Relaxed structures: I-42d CaGeN2(100) on P-3m1 CaMg2N2(10-11)

2 cells of CaGeN2(100) on 3 of CaMg2N2(10-11), with [011] along [1-10-1]; the film is strained by −2.8% and −4.2% in the plane and +2.0% along its normal. The learned potential PET-MAD placed the film on the substrate, for up to three pairs of terminations. DFT then relaxed up to 6 Å on each side of the interface, with the rest of the substrate held and the rest of the film rigid, and the same atoms of each slab alone.

The interface (49 Ca, 28 Ge, 42 Mg and 98 N atoms), relaxed in r2SCAN+rVV10:
217
Lattice="-5.2847 -6.768 0 5.2847 -6.768 0 0 0 51.2" pbc="T T F"
Mg -0.004 -11.191 6.553
Mg -1.765 -4.423 6.553
Mg 1.758 -4.423 6.553
N -1.764 -10.236 7.089
N 1.759 -10.236 7.089
N -0.002 -3.468 7.089
Ca -3.519 -8.189 7.192
Ca 0.004 -8.189 7.192
Ca 3.527 -8.189 7.192
N -0.003 -13.154 7.524
N -1.765 -6.386 7.524
N 1.759 -6.386 7.524
Mg -3.527 -5.447 8.182
Mg -0.004 -5.446 8.182
Mg 3.519 -5.446 8.182
Mg -1.762 -9.741 9.138
Mg 1.762 -9.741 9.138
Mg 0 -2.973 9.138
N -3.523 -8.79 9.804
N 0 -8.79 9.804
N 3.524 -8.79 9.804
Ca -1.762 -6.901 10.006
Ca 1.761 -6.901 10.006
Ca -0.001 -0.133 10.006
N -3.523 -4.982 10.218
N 0 -4.982 10.218
N 3.523 -4.982 10.218
Mg 0 -10.79 10.837
Mg -1.762 -4.022 10.837
Mg 1.761 -4.022 10.837
Mg -3.523 -8.36 11.884
Mg 0 -8.36 11.884
Mg 3.523 -8.36 11.884
N -1.762 -7.403 12.54
N 1.762 -7.403 12.54
N 0 -0.635 12.54
Ca -3.523 -5.502 12.719
Ca 0 -5.502 12.719
Ca 3.523 -5.502 12.719
N 0 -10.368 12.898
N -1.762 -3.6 12.898
N 1.762 -3.6 12.898
Mg -1.762 -9.412 13.554
Mg 1.762 -9.412 13.554
Mg 0 -2.644 13.554
Mg -1.762 -6.985 14.607
Mg 1.762 -6.985 14.607
Mg 0 -0.217 14.607
N -3.523 -6.028 15.263
N 0 -6.028 15.263
N 3.523 -6.028 15.263
Ca 0 -10.894 15.442
Ca -1.762 -4.127 15.442
Ca 1.762 -4.126 15.442
N -1.762 -8.993 15.621
N 1.762 -8.993 15.621
N 0 -2.225 15.621
Mg -3.523 -8.036 16.277
Mg 0 -8.036 16.277
Mg 3.523 -8.036 16.277
Mg -3.523 -5.609 17.331
Mg 0 -5.609 17.331
Mg 3.523 -5.609 17.331
N 0 -11.42 17.987
N -1.762 -4.652 17.987
N 1.762 -4.652 17.987
Ca -1.762 -9.519 18.166
Ca 1.762 -9.519 18.166
Ca 0 -2.751 18.166
N -3.523 -7.617 18.345
N 0 -7.617 18.345
N 3.523 -7.617 18.345
Mg 0 -13.429 19.001
Mg -1.762 -6.661 19.001
Mg 1.762 -6.661 19.001
Mg -0.005 -11.007 20.044
Mg -1.8 -4.223 20.06
Mg 1.803 -4.232 20.086
N 1.743 -10.003 20.608
N -1.743 -10.027 20.697
N -0.006 -3.342 20.796
Ca -3.507 -8.14 20.919
Ca -0.018 -8.137 20.875
Ca 3.514 -8.103 20.883
N -0.017 -13.028 21.045
N -1.763 -6.251 21.068
N 1.773 -6.239 21.124
Mg -0.02 -5.332 21.634
Mg -3.542 -5.369 21.731
Mg 3.564 -5.297 21.805
Mg 1.68 -9.677 22.636
Mg -1.676 -9.604 22.76
Mg -0.05 -2.682 22.786
N 3.458 -8.668 23.408
N -3.523 -8.6 23.366
N 0.027 -8.539 23.35
Ca 1.871 -6.953 23.665
N -3.502 -4.782 23.658
Ca -1.828 -6.852 23.814
N 3.481 -4.765 23.824
Ca -5.209 -6.732 24.015
N 0.105 -4.837 24.393
Mg 0.072 -10.8 24.622
Mg 1.962 -3.543 24.584
Mg -2.341 -3.464 24.745
N -0.476 -5.191 25.444
N 0.189 -12.387 26.234
N 1.877 -3.306 26.543
N 1.976 -10.05 26.55
Ca 3.332 -5.428 27.094
Ge 0.676 -11.075 27.431
Ge -2.128 -8.975 27.421
Ca -2.018 -5.537 27.355
Ge 3.168 -8.917 27.496
Ge 0.585 -4.141 27.472
Ca 0.502 -0.798 27.525
Ca 0.543 -7.795 27.597
N -0.764 -10.12 28.165
N -0.8 -3.31 28.308
N 1.386 -5.303 28.643
N -3.793 -5.087 28.893
N -3.077 -8.703 29.037
N 2.168 -8.646 29.093
N -0.912 -6.757 29.221
N 4.376 -6.675 29.248
Ca 3.004 -4.249 30.081
Ge 0.449 -12.63 30.22
Ge -2.221 -7.586 30.243
Ge 3.053 -7.513 30.247
Ge 0.401 -5.88 30.176
Ca -2.203 -4.03 30.168
Ca 0.338 -9.421 30.283
Ca 0.4 -2.437 30.324
N -3.548 -6.738 31.194
N 1.779 -6.565 31.172
N -0.461 -11.657 31.532
N -0.462 -4.892 31.518
N -1.237 -8.285 31.659
N 4.009 -8.255 31.668
N 1.814 -10.07 32.025
N 1.814 -3.302 32.025
Ge 0.493 -10.923 32.979
Ge -2.15 -9.216 32.98
Ge 3.135 -9.216 32.98
Ca 0.494 -7.539 32.98
Ca -2.149 -5.831 32.98
Ca 3.135 -5.831 32.98
Ge 0.493 -4.155 32.979
Ca 0.494 -0.771 32.98
N -0.828 -10.071 33.934
N -0.828 -3.303 33.934
N -3.072 -8.379 34.366
N 2.212 -8.379 34.366
N -3.87 -4.995 34.365
N 1.415 -4.995 34.365
N -0.828 -6.686 34.797
N 4.457 -6.686 34.797
Ge 0.493 -12.6 35.752
Ca 0.493 -9.215 35.752
Ge -2.149 -7.539 35.751
Ge 3.136 -7.539 35.751
Ge 0.493 -5.832 35.752
Ca -2.148 -4.155 35.752
Ca 3.136 -4.155 35.752
Ca 0.493 -2.447 35.752
N -3.47 -6.687 36.706
N 1.814 -6.687 36.706
N -0.43 -11.763 37.138
N -1.228 -8.379 37.137
N -0.43 -4.995 37.138
N -1.228 -1.611 37.137
N 1.814 -10.07 37.569
N 1.814 -3.302 37.569
Ge 0.493 -10.923 38.523
Ge -2.15 -9.216 38.524
Ge 3.135 -9.216 38.524
Ca 0.494 -7.539 38.524
Ca -2.149 -5.831 38.524
Ca 3.135 -5.831 38.524
Ge 0.493 -4.155 38.523
Ca 0.494 -0.771 38.524
N -0.828 -10.071 39.478
N -0.828 -3.303 39.478
N -3.926 -5.13 39.825
N 1.358 -5.13 39.825
N -3.098 -8.498 39.987
N 2.187 -8.498 39.987
N -0.892 -6.695 40.346
N 4.393 -6.695 40.346
Ca -2.288 -4.188 41.181
Ca 2.997 -4.188 41.181
Ge 0.404 -12.558 41.293
Ge -2.24 -7.482 41.301
Ge 3.045 -7.482 41.301
Ge 0.404 -5.79 41.293
Ca 0.389 -9.168 41.367
Ca 0.389 -2.4 41.367
N -3.544 -6.633 42.25
N 1.741 -6.632 42.25
N -0.441 -11.383 42.49
N -0.441 -4.615 42.49
N -1.222 -8.078 42.804
N 4.062 -8.078 42.804
N 1.872 -10.003 43.282
N 1.872 -3.235 43.282
Ge -1.796 -9.463 43.797
Ge -1.796 -2.695 43.797
Ge 0.55 -11.132 44.114
Ge 0.55 -4.364 44.114
Ca -2.087 -5.784 44.167
Ca 3.197 -5.784 44.167
Ca 0.706 -7.872 44.295
Ca 0.706 -1.104 44.295
N -0.646 -9.995 45.015
N -4.237 -5.813 44.992
N 1.048 -5.813 44.992
N -0.645 -3.227 45.015

The strained slab of I-42d CaGeN2(100) alone (28 Ca, 28 Ge and 56 N atoms), relaxed in r2SCAN+rVV10:
112
Lattice="-5.2847 -6.768 0 5.2847 -6.768 0 0 0 32" pbc="T T F"
N 1.378 -10.028 6.735
N 1.378 -3.26 6.735
N -0.323 -12.594 6.76
N -0.323 -5.827 6.76
Ca 0.016 -7.895 7.442
Ca 0.017 -1.127 7.441
Ge 0.168 -11.143 7.63
Ca -2.473 -5.753 7.552
Ca 2.812 -5.753 7.552
Ge 0.168 -4.375 7.629
Ge -2.782 -9.482 7.974
Ge 2.503 -9.482 7.973
N -1.151 -10.008 8.472
N -1.151 -3.24 8.471
N -3.354 -8.089 8.959
N 1.93 -8.089 8.959
N 1.158 -11.384 9.264
N 1.158 -4.616 9.264
N -1.023 -6.64 9.501
N 4.262 -6.641 9.501
Ca 0.322 -9.177 10.383
Ge -2.325 -7.488 10.449
Ge 2.959 -7.488 10.449
Ca 0.322 -2.409 10.383
Ge 0.314 -12.564 10.457
Ge 0.314 -5.796 10.457
Ca -2.284 -4.21 10.576
Ca 3.001 -4.21 10.577
N -3.667 -6.691 11.409
N 1.618 -6.69 11.409
N -1.469 -8.504 11.769
N 3.816 -8.504 11.769
N -0.642 -11.907 11.93
N -0.642 -5.139 11.93
N 1.55 -10.08 12.274
N 1.55 -3.312 12.274
Ge 0.229 -10.932 13.228
Ge -2.414 -9.226 13.23
Ge 2.87 -9.226 13.23
Ca 0.229 -7.549 13.229
Ca -2.414 -5.841 13.229
Ca 2.871 -5.841 13.229
Ge 0.229 -4.164 13.228
Ca 0.229 -0.781 13.229
N -1.093 -10.081 14.183
N -1.093 -3.312 14.183
N 1.15 -11.773 14.614
N -3.337 -8.389 14.615
N 1.948 -8.389 14.615
N 1.15 -5.005 14.614
N -1.093 -6.696 15.046
N 4.192 -6.696 15.046
Ge 0.228 -12.61 16.002
Ca 0.228 -9.225 16.001
Ge -2.414 -7.548 16
Ge 2.871 -7.548 16
Ge 0.228 -5.842 16.002
Ca -2.413 -4.165 16.001
Ca 2.872 -4.165 16.001
Ca 0.228 -2.457 16.001
N -3.735 -6.696 16.955
N 1.55 -6.696 16.955
N -0.695 -11.773 17.387
N -1.492 -8.389 17.386
N 3.792 -8.389 17.386
N -0.695 -5.005 17.387
N 1.55 -10.08 17.818
N 1.55 -3.312 17.818
Ge 0.229 -10.932 18.772
Ge -2.414 -9.226 18.773
Ge 2.87 -9.226 18.773
Ca 0.229 -7.549 18.773
Ca -2.414 -5.841 18.773
Ca 2.871 -5.841 18.773
Ge 0.229 -4.164 18.772
Ca 0.229 -0.781 18.773
N -1.093 -10.081 19.727
N -1.093 -3.312 19.727
N 1.094 -11.908 20.074
N 1.094 -5.14 20.074
N -3.363 -8.508 20.236
N 1.922 -8.508 20.236
N -1.157 -6.705 20.595
N 4.128 -6.705 20.595
Ca -2.553 -4.198 21.43
Ca 2.732 -4.198 21.43
Ge 0.14 -12.568 21.543
Ge 0.14 -5.8 21.543
Ca 0.124 -9.178 21.616
Ge -2.505 -7.492 21.55
Ge 2.78 -7.492 21.55
Ca 0.124 -2.41 21.616
N -3.808 -6.642 22.499
N 1.476 -6.642 22.499
N -0.706 -11.393 22.739
N -0.706 -4.625 22.739
N -1.487 -8.088 23.054
N 3.798 -8.088 23.054
N 1.607 -10.013 23.532
N 1.607 -3.245 23.532
Ge -2.06 -9.473 24.046
Ge -2.06 -2.705 24.046
Ge 0.286 -11.142 24.363
Ca -2.352 -5.794 24.416
Ca 2.933 -5.794 24.416
Ge 0.286 -4.374 24.363
Ca 0.441 -7.882 24.544
Ca 0.441 -1.114 24.544
N -4.502 -5.823 25.241
N 0.783 -5.823 25.241
N -0.91 -10.005 25.264
N -0.91 -3.237 25.264

The interface (49 Ca, 28 Ge, 42 Mg and 98 N atoms), relaxed in r2SCAN+rVV10:
217
Lattice="-5.2847 -6.768 0 5.2847 -6.768 0 0 0 53.76" pbc="T T F"
Mg -0.004 -11.191 7.199
Mg -1.765 -4.423 7.199
Mg 1.758 -4.423 7.199
N -1.764 -10.236 7.735
N 1.759 -10.236 7.735
N -0.002 -3.468 7.735
Ca -3.519 -8.189 7.838
Ca 0.004 -8.189 7.838
Ca 3.527 -8.189 7.838
N -0.003 -13.154 8.17
N -1.765 -6.386 8.17
N 1.759 -6.386 8.17
Mg -3.527 -5.447 8.829
Mg -0.004 -5.446 8.829
Mg 3.519 -5.446 8.829
Mg -1.762 -9.741 9.784
Mg 1.762 -9.741 9.784
Mg 0 -2.973 9.784
N -3.523 -8.79 10.45
N 0 -8.79 10.45
N 3.524 -8.79 10.45
Ca -1.762 -6.901 10.652
Ca 1.761 -6.901 10.652
Ca -0.001 -0.133 10.652
N -3.523 -4.982 10.864
N 0 -4.982 10.864
N 3.523 -4.982 10.864
Mg 0 -10.79 11.483
Mg -1.762 -4.022 11.483
Mg 1.761 -4.022 11.483
Mg -3.523 -8.36 12.53
Mg 0 -8.36 12.53
Mg 3.523 -8.36 12.53
N -1.762 -7.403 13.186
N 1.762 -7.403 13.186
N 0 -0.635 13.186
Ca -3.523 -5.502 13.365
Ca 0 -5.502 13.365
Ca 3.523 -5.502 13.365
N 0 -10.368 13.544
N -1.762 -3.6 13.544
N 1.762 -3.6 13.544
Mg -1.762 -9.412 14.2
Mg 1.762 -9.412 14.2
Mg 0 -2.644 14.2
Mg -1.762 -6.985 15.253
Mg 1.762 -6.985 15.253
Mg 0 -0.217 15.253
N -3.523 -6.028 15.909
N 0 -6.028 15.909
N 3.523 -6.028 15.909
Ca 0 -10.894 16.088
Ca -1.762 -4.127 16.088
Ca 1.762 -4.126 16.088
N -1.762 -8.993 16.267
N 1.762 -8.993 16.267
N 0 -2.225 16.267
Mg -3.523 -8.036 16.924
Mg 0 -8.036 16.924
Mg 3.523 -8.036 16.924
Mg -3.523 -5.609 17.977
Mg 0 -5.609 17.977
Mg 3.523 -5.609 17.977
N 0 -11.42 18.633
N -1.762 -4.652 18.633
N 1.762 -4.652 18.633
Ca -1.762 -9.519 18.812
Ca 1.762 -9.519 18.812
Ca 0 -2.751 18.812
N -3.523 -7.617 18.991
N 0 -7.617 18.991
N 3.523 -7.617 18.991
Mg 0 -13.429 19.647
Mg -1.762 -6.661 19.647
Mg 1.762 -6.661 19.647
Mg 0.007 -11.003 20.716
Mg -1.771 -4.238 20.717
Mg 1.762 -4.235 20.716
N 1.757 -10.016 21.254
N 0.017 -3.254 21.35
N -1.772 -10.023 21.356
Ca -0.029 -8.11 21.53
Ca 3.543 -8.132 21.526
Ca -3.504 -8.137 21.562
N -0.01 -13.021 21.701
N -1.75 -6.238 21.689
N 1.756 -6.23 21.731
Mg -3.523 -5.413 22.439
Mg -0.012 -5.278 22.411
Mg 3.53 -5.28 22.399
Mg 1.71 -9.662 23.282
Mg 0.086 -2.818 23.443
Mg -1.746 -9.606 23.478
N 3.484 -8.669 23.887
N 0.041 -8.613 23.932
N -3.509 -8.58 24.211
Ca 1.745 -6.91 24.312
N -3.497 -4.796 24.379
N 0.001 -4.753 24.441
N 3.587 -4.806 24.422
Ca 5.043 -6.812 24.509
Ca -1.587 -6.792 24.56
Mg -1.806 -3.778 24.968
Mg 0.133 -10.56 25.247
Mg 1.822 -3.968 25.248
Ca -3.646 -8.025 26.675
N -1.405 -7.304 26.896
N -0.771 -1.197 26.999
N 0.797 -10.156 27.147
N 1.943 -3.462 27.222
Ca 2.003 -8.423 28.206
Ge 2.234 -4.943 28.25
Ca -0.271 -3.264 28.177
Ge 1.399 -11.295 28.337
Ca -1.233 -9.466 28.276
Ge 4.295 -6.696 28.272
Ge -0.807 -6.571 28.348
N 0.596 -5.616 28.931
N 0.562 -12.717 28.997
N -2.525 -3.977 29.442
N 3.522 -7.364 29.847
N -1.519 -7.217 29.865
N 2.875 -4.297 29.872
N 0.532 -9.139 30.076
N 0.559 -2.407 30.128
Ca -3.485 -6.983 30.839
Ca -0.693 -11.919 31.015
Ge 1.834 -10.024 31.017
Ca 1.77 -6.451 31.002
Ca -0.916 -4.883 30.979
Ge 1.88 -3.302 31.043
Ge -0.731 -8.307 31.124
Ge -0.811 -1.609 31.056
N 3.222 -9.345 31.981
N -2.133 -9.115 31.993
N 0.935 -10.884 32.41
N 0.933 -4.167 32.403
N 0.2 -7.551 32.5
N 0.126 -0.789 32.451
N -2.091 -5.82 32.839
N 3.194 -5.82 32.839
Ca -0.77 -10.06 33.794
Ca -3.411 -8.352 33.794
Ca 1.873 -8.352 33.794
Ge -0.77 -6.675 33.794
Ge 4.514 -6.675 33.794
Ge -3.412 -4.968 33.793
Ge 1.873 -4.968 33.793
Ca -0.77 -3.292 33.794
N 0.551 -12.588 34.748
N 0.551 -5.82 34.748
N -1.693 -7.512 35.18
N 3.592 -7.512 35.18
N -2.491 -4.128 35.179
N 2.794 -4.128 35.179
N 0.551 -9.204 35.611
N 0.551 -2.436 35.611
Ca -0.769 -11.736 36.566
Ge 1.872 -10.059 36.566
Ge -0.77 -8.352 36.565
Ca -3.412 -6.676 36.566
Ca 1.872 -6.676 36.566
Ca -0.769 -4.968 36.566
Ge 1.872 -3.291 36.566
Ge -0.77 -1.584 36.565
N -2.091 -9.204 37.52
N 3.194 -9.204 37.52
N 0.949 -10.896 37.952
N 0.152 -7.512 37.951
N 0.949 -4.128 37.952
N 0.152 -0.744 37.951
N -2.091 -5.82 38.383
N 3.194 -5.82 38.383
Ca -0.77 -10.06 39.337
Ca -3.411 -8.352 39.338
Ca 1.873 -8.352 39.338
Ge -0.77 -6.675 39.338
Ge 4.514 -6.675 39.338
Ge -3.412 -4.968 39.337
Ge 1.873 -4.968 39.337
Ca -0.77 -3.292 39.337
N 0.551 -12.588 40.292
N 0.551 -5.82 40.292
N -1.64 -7.663 40.638
N 3.645 -7.663 40.638
N -2.446 -4.264 40.826
N 2.839 -4.264 40.826
N 0.625 -9.283 41.169
N 0.625 -2.515 41.169
Ca -3.216 -6.534 41.967
Ca 2.068 -6.534 41.967
Ge -0.661 -8.329 42.06
Ge -0.661 -1.561 42.06
Ca -0.598 -11.649 42.195
Ge 1.978 -10.04 42.161
Ca -0.598 -4.881 42.195
Ge 1.978 -3.272 42.161
N -1.963 -9.154 43.104
N 3.321 -9.154 43.104
N 0.215 -7.169 43.219
N 0.215 -0.401 43.219
N 0.981 -10.679 43.648
N 0.981 -3.911 43.648
N -2.043 -5.713 44.044
N 3.241 -5.713 44.044
Ca -3.488 -8.22 44.713
Ca 1.796 -8.22 44.713
Ge -0.763 -6.854 44.82
Ge 4.522 -6.854 44.82
Ge -3.593 -5.105 44.879
Ge 1.692 -5.105 44.879
Ca -0.969 -10.267 45.161
Ca -0.969 -3.499 45.161
N 2.135 -10.1 46.345
N 2.135 -3.332 46.345
N 1.049 -9.669 46.577
N 1.049 -2.901 46.577

The strained slab of I-42d CaGeN2(100) alone (28 Ca, 28 Ge and 56 N atoms), relaxed in r2SCAN+rVV10:
112
Lattice="-5.2847 -6.768 0 5.2847 -6.768 0 0 0 33.6" pbc="T T F"
Ca -3.807 -8.044 6.713
N 0.998 -10.187 7.338
N 1.562 -3.459 7.301
N -1.666 -7.587 7.378
N -0.861 -1.125 7.392
Ca -1.205 -9.782 8.074
Ca -0.728 -3.25 8.235
Ca 1.88 -8.243 8.4
Ge 1.717 -4.653 8.549
Ge 1.473 -11.251 8.612
Ge -0.974 -6.769 8.722
Ge 4.657 -6.989 8.856
N 0.694 -6.052 8.984
N 0.589 -12.589 9.447
N -2.529 -3.923 9.781
N 2.731 -4.251 9.979
N 3.521 -7.288 10.226
N 0.441 -9.136 10.329
N -1.472 -6.916 10.421
N 0.35 -2.542 10.354
Ca -0.849 -11.735 11.265
Ge 1.762 -10.007 11.297
Ca -3.494 -6.718 11.349
Ca 1.681 -6.5 11.322
Ca -0.952 -4.76 11.298
Ge 1.782 -3.271 11.277
Ge -0.792 -8.298 11.413
Ge -0.865 -1.625 11.416
N -2.178 -9.188 12.22
N 3.137 -9.336 12.305
N 0.921 -11.008 12.64
N 0.936 -4.231 12.653
N 0.125 -0.889 12.791
N 0.158 -7.686 12.853
N -2.071 -5.826 13.148
N 3.213 -5.826 13.148
Ca -0.75 -10.066 14.102
Ca -3.392 -8.357 14.102
Ca 1.893 -8.357 14.102
Ge -0.751 -6.681 14.103
Ge 4.534 -6.68 14.103
Ge -3.392 -4.974 14.102
Ge 1.892 -4.974 14.102
Ca -0.75 -3.298 14.102
N 0.571 -12.594 15.056
N 0.571 -5.826 15.056
N -1.673 -7.518 15.489
N 3.611 -7.518 15.489
N -2.471 -4.133 15.488
N 2.814 -4.133 15.488
N 0.571 -9.21 15.919
N 0.571 -2.442 15.919
Ca -0.749 -11.741 16.874
Ge 1.892 -10.064 16.875
Ge -0.75 -8.358 16.874
Ca -3.393 -6.682 16.874
Ca 1.892 -6.682 16.874
Ca -0.749 -4.973 16.874
Ge 1.892 -3.296 16.875
Ge -0.75 -1.59 16.874
N -2.072 -9.21 17.828
N 3.213 -9.21 17.828
N 0.969 -10.902 18.261
N 0.171 -7.517 18.259
N 0.969 -4.134 18.261
N 0.171 -0.749 18.259
N -2.071 -5.826 18.691
N 3.213 -5.826 18.691
Ca -0.75 -10.066 19.646
Ca -3.392 -8.357 19.646
Ca 1.893 -8.357 19.646
Ge -0.751 -6.681 19.647
Ge 4.534 -6.68 19.647
Ge -3.392 -4.974 19.646
Ge 1.892 -4.974 19.646
Ca -0.75 -3.298 19.646
N 0.571 -12.594 20.6
N 0.571 -5.826 20.6
N -1.62 -7.669 20.946
N 3.665 -7.669 20.946
N -2.426 -4.27 21.135
N 2.858 -4.27 21.135
N 0.645 -9.289 21.478
N 0.645 -2.521 21.478
Ca -3.197 -6.539 22.275
Ca 2.088 -6.54 22.275
Ge -0.642 -8.335 22.368
Ge -0.642 -1.567 22.368
Ca -0.578 -11.655 22.504
Ge 1.998 -10.045 22.47
Ca -0.578 -4.887 22.504
Ge 1.998 -3.277 22.47
N -1.944 -9.16 23.412
N 3.341 -9.16 23.412
N 0.235 -7.175 23.527
N 0.235 -0.407 23.527
N 1 -10.684 23.956
N 1 -3.916 23.956
N -2.023 -5.719 24.353
N 3.261 -5.719 24.353
Ca -3.469 -8.225 25.022
Ca 1.816 -8.225 25.022
Ge -0.743 -6.86 25.129
Ge 4.542 -6.86 25.129
Ge -3.573 -5.111 25.188
Ge 1.712 -5.111 25.188
Ca -0.949 -10.273 25.47
Ca -0.949 -3.505 25.47
N 2.154 -10.106 26.654
N 2.154 -3.338 26.654
N 1.069 -9.675 26.885
N 1.069 -2.907 26.885
